Relaxed structures: Pbca HfO2(011) on P-3m1 Cs2PtC2(10-10)

1 cell of HfO2(011) on 2 of Cs2PtC2(10-10), with [100] along [0001]; the film is strained by +3.2% and +0.2% in the plane and −0.9% along its normal. The learned potential PET-MAD placed the film on the substrate, for up to three pairs of terminations. DFT then relaxed up to 6 Å on each side of the interface, with the rest of the substrate held and the rest of the film rigid, and the same atoms of each slab alone.

The interface (20 C, 20 Cs, 32 Hf, 64 O and 10 Pt atoms), relaxed in r2SCAN+rVV10:
146
Lattice="5.1987 0 0 0 11.2763 0 0 0 56" pbc="T T F"
Cs 3.608 2.84 6.942
Cs 3.608 8.478 6.942
Pt 0.29 0.009 8.503
C 2.255 0.009 8.514
C 3.522 0.014 8.534
Pt 0.29 5.648 8.503
C 2.255 5.647 8.514
C 3.522 5.652 8.534
Cs 1.432 2.823 10.188
Cs 1.432 8.461 10.188
Cs 3.76 0 11.756
Cs 3.76 5.638 11.756
Pt 0 2.819 13.384
C 1.965 2.819 13.384
C 3.234 2.819 13.384
Pt 0 8.457 13.384
C 1.965 8.457 13.384
C 3.234 8.457 13.384
Cs 1.439 0 15.011
Cs 1.439 5.638 15.011
Cs 3.76 2.819 16.639
Cs 3.76 8.457 16.639
Pt 0 0 18.267
C 1.965 0 18.267
C 3.234 0 18.267
Pt 0 5.638 18.267
C 1.965 5.638 18.267
C 3.234 5.638 18.267
Cs 1.439 2.819 19.894
Cs 1.439 8.457 19.894
Cs 3.76 0 21.522
Cs 3.76 5.638 21.522
Pt 0 2.819 23.149
C 1.965 2.819 23.149
C 3.234 2.819 23.149
Pt 0 8.457 23.149
C 1.965 8.457 23.149
C 3.234 8.457 23.149
Cs 1.471 11.263 24.608
Cs 1.304 5.658 24.862
Cs 3.453 2.882 26.441
Cs 4.024 8.393 26.462
C 3.213 0.048 27.648
Pt 5.179 0.028 27.675
C 1.948 0.09 27.658
C 0.872 5.688 28.7
C 4.803 5.698 28.713
Pt 2.838 5.638 28.806
Cs 0.164 2.698 29.605
Cs 2.167 8.995 29.582
O 3.315 1.187 31.216
O 1.441 7.134 31.52
Hf 2.534 5.475 31.586
O 1.315 3.81 31.905
O 3.817 3.783 32.039
Hf 4.627 11.199 31.985
O 3.724 9.388 32.086
O 1.046 9.811 32.234
O 4.257 6.177 32.43
Hf 0.023 7.969 32.617
Hf 2.561 2.334 32.711
O 0.723 1.204 32.82
Hf 5.155 4.413 33.457
O 1.766 5.567 33.613
O 3.515 0.327 33.662
Hf 2.447 9.765 33.818
O 1.206 8.107 34.322
O 3.808 8.163 34.271
O 3.859 2.832 34.377
O 1.273 2.933 34.522
O 0.653 10.552 34.783
Hf 0.023 1.237 34.852
O 4.461 5.513 35.097
Hf 2.596 6.592 35.129
O 3.208 9.976 35.849
Hf 5.096 8.876 35.89
Hf 2.621 3.073 36.179
O 1.925 4.974 36.277
O 1.32 1.342 36.485
O 3.89 1.279 36.595
O 1.287 7.364 36.693
O 3.892 7.317 36.805
O 4.539 3.667 37.039
Hf 0.007 5.601 37.096
O 0.635 9.997 37.402
Hf 2.555 11.071 37.424
Hf 0.011 2.003 38.15
O 1.928 3.073 38.17
Hf 2.552 7.47 38.479
O 3.223 9.404 38.534
O 3.866 5.751 38.772
O 1.272 5.704 38.883
O 3.875 0.516 38.982
O 1.27 0.468 39.093
O 0.624 8.094 39.328
Hf 5.154 10.03 39.385
O 4.526 3.149 39.692
Hf 2.606 4.219 39.714
Hf 5.152 6.427 40.439
O 3.234 7.5 40.46
Hf 2.61 0.622 40.766
O 1.937 2.553 40.822
O 1.296 10.179 41.06
O 3.89 10.133 41.172
O 1.287 4.941 41.271
O 3.892 4.895 41.383
O 4.539 1.244 41.617
Hf 0.007 3.179 41.674
O 0.635 7.574 41.98
Hf 2.555 8.648 42.001
O 1.928 0.651 42.748
Hf 0.011 10.857 42.728
Hf 2.552 5.048 43.057
O 3.223 6.982 43.111
O 3.866 3.328 43.349
O 1.272 3.282 43.46
O 3.875 9.37 43.559
O 1.27 9.322 43.67
O 0.642 5.671 43.876
Hf 5.155 7.586 43.978
O 4.526 0.674 44.307
Hf 2.648 1.749 44.298
Hf 5.137 4.009 44.964
O 3.336 5.166 45.045
Hf 2.548 9.435 45.309
O 1.873 0.11 45.364
O 1.327 7.721 45.623
O 3.94 7.863 45.804
O 3.927 2.49 45.897
O 1.334 2.556 45.878
Hf 0.092 0.896 46.37
O 0.855 5.064 46.476
O 4.237 10.343 46.529
Hf 2.668 6.312 46.676
O 1.829 9.484 47.317
Hf 0.03 8.376 47.527
Hf 2.498 2.671 47.63
O 3.511 4.476 47.693
O 1.48 0.853 47.944
O 4.003 1.28 48.083
O 4.019 6.845 48.102
O 1.315 6.854 48.229
Hf 3.109 10.745 48.199
Hf 0.122 5.174 48.285
O 1.184 3.607 48.842
O 4.401 9.484 48.981

The strained slab of Pbca HfO2(011) alone (32 Hf and 64 O atoms), relaxed in r2SCAN+rVV10:
96
Lattice="5.1987 0 0 0 11.2763 0 0 0 32" pbc="T T F"
O 3.35 1.165 7.109
O 1.349 7.035 7.237
Hf 2.427 5.476 7.778
O 1.237 3.797 7.851
Hf 4.641 11.18 7.883
O 3.734 3.802 7.972
O 3.745 9.37 7.995
O 1.071 9.787 8.154
O 4.224 6.175 8.403
Hf 0.051 7.975 8.458
Hf 2.527 2.278 8.559
O 0.728 1.167 8.766
Hf 5.084 4.34 9.396
O 3.522 0.305 9.56
O 1.697 5.587 9.595
Hf 2.465 9.751 9.707
O 1.224 8.088 10.207
O 3.833 8.158 10.179
O 3.818 2.79 10.276
O 1.23 2.934 10.455
O 0.671 10.539 10.714
Hf 0.012 1.216 10.772
O 4.419 5.482 11.034
Hf 2.614 6.632 11.106
Hf 5.106 8.892 11.78
O 3.219 9.964 11.771
Hf 2.603 3.068 12.096
O 1.915 4.977 12.201
O 1.312 1.334 12.409
O 3.882 1.274 12.517
O 1.279 7.358 12.615
O 3.884 7.312 12.727
O 4.53 3.661 12.961
Hf 5.197 5.596 13.018
O 0.627 9.991 13.325
Hf 2.547 11.065 13.346
Hf 0.003 1.998 14.072
O 1.92 3.068 14.093
Hf 2.544 7.465 14.401
O 3.215 9.399 14.456
O 3.858 5.745 14.694
O 1.264 5.699 14.805
O 3.867 0.511 14.904
O 1.262 0.463 15.015
O 0.616 8.088 15.25
Hf 5.146 10.024 15.307
O 4.518 3.144 15.614
Hf 2.598 4.213 15.636
Hf 5.144 6.422 16.361
O 3.226 7.494 16.383
Hf 2.602 0.617 16.688
O 1.928 2.547 16.744
O 1.288 10.173 16.982
O 3.882 10.127 17.094
O 1.279 4.936 17.193
O 3.884 4.89 17.305
O 4.53 1.239 17.539
Hf 5.197 3.174 17.596
O 0.627 7.569 17.902
Hf 2.547 8.643 17.923
Hf 0.003 10.851 18.65
O 1.92 0.645 18.67
Hf 2.544 5.043 18.979
O 3.215 6.976 19.034
O 3.858 3.323 19.272
O 1.264 3.276 19.383
O 3.867 9.365 19.482
O 1.262 9.316 19.593
O 0.633 5.666 19.798
Hf 5.147 7.58 19.901
O 4.518 0.668 20.23
Hf 2.639 1.743 20.22
Hf 5.129 4.004 20.887
O 3.328 5.16 20.968
Hf 2.54 9.429 21.231
O 1.864 0.104 21.286
O 1.319 7.715 21.546
O 3.932 7.858 21.726
O 3.918 2.485 21.819
O 1.326 2.551 21.8
Hf 0.084 0.891 22.292
O 0.847 5.059 22.398
O 4.229 10.338 22.451
Hf 2.66 6.307 22.598
O 1.821 9.479 23.239
Hf 0.022 8.371 23.449
Hf 2.49 2.666 23.553
O 3.502 4.471 23.616
O 1.472 0.848 23.866
O 3.994 1.275 24.005
O 4.011 6.839 24.024
Hf 3.1 10.74 24.121
Hf 0.114 5.168 24.207
O 1.307 6.849 24.151
O 1.176 3.602 24.764
O 4.392 9.478 24.903
